SrCaCd4Al4N8 (P1)

SrCaCd4Al4N8 was built from CaMg2Al2N4 (Cm; itself a constructed crystal) by replacing 50% of the Ca by Sr in an ordered pattern, then replacing Mg by Cd.

Method
VASP relaxed the cell in PBEsol, with PBE PAW potentials (N, Al, Ca_sv, Sr_sv, Cd), a 520 eV cutoff, Gaussian smearing of 0.1 eV. That geometry also served for the hybrid HSE06 (VASP). A copy was also relaxed with the machine-learned potential SevenNet-0.

Computing times, on virtual CPUs of a shared Intel Xeon server
Method | k-points | One run
PBEsol (VASP) | 6×6×6 | 3.2 min on 16 CPUs
r2SCAN (VASP) | 6×6×6 | 5.1 min on 12 CPUs
DD-RSH-CAM (VASP) | 3×3×3 | 16 min on 16 CPUs
HSE06 (VASP) | 3×3×3 | 21 min on 16 CPUs
SevenNet-0 | n/a | under 1 s on 1 CPU
One run is the wall time to compute the 18-atom cell from scratch, at fixed geometry with those k-points, plus any analysis of its bands, orbitals and charges, which differs between methods. One run of DD-RSH-CAM (VASP) leaves out the run for its permittivity.

Structure
Triclinic, P1 (No. 1), with a = 6.245 Å, b = 6.263 Å, c = 6.649 Å, α = 74.7°, β = 74.6°, γ = 88.3°
N (0.705, 0.083, 0.801), (0.710, 0.084, 0.305), (0.192, 0.356, 0.113), (0.189, 0.353, 0.613), (0.923, 0.674, 0.847), (0.924, 0.675, 0.354), (0.470, 0.715, 0.204), (0.467, 0.716, 0.704)
Cd (0.804, 0.435, 0.689), (0.808, 0.439, 0.189), (0.472, 0.150, 0.098), (0.467, 0.147, 0.593)
Al (0.620, 0.778, 0.900), (0.621, 0.778, 0.400), (0.208, 0.527, 0.318), (0.207, 0.528, 0.814)
Sr (0.015, 0.003, 0.996)
Ca (0.985, 0.006, 0.504)

Properties
Band gap (eV): PBEsol gives 0.79, HSE06 gives 1.76
Formation energy (eV/atom): PBEsol gives −0.616, SevenNet-0 gives −0.539
Volume per atom (Å³): PBEsol gives 13.42, SevenNet-0 gives 13.97
Bulk modulus (GPa): SevenNet-0 gives 103

In PBEsol the gap is nearly direct; the valence edge is mainly N p; the conduction edge is mainly N s and N p.

Stability
At 0 K, SevenNet-0 finds no imaginary vibration at the zone centre.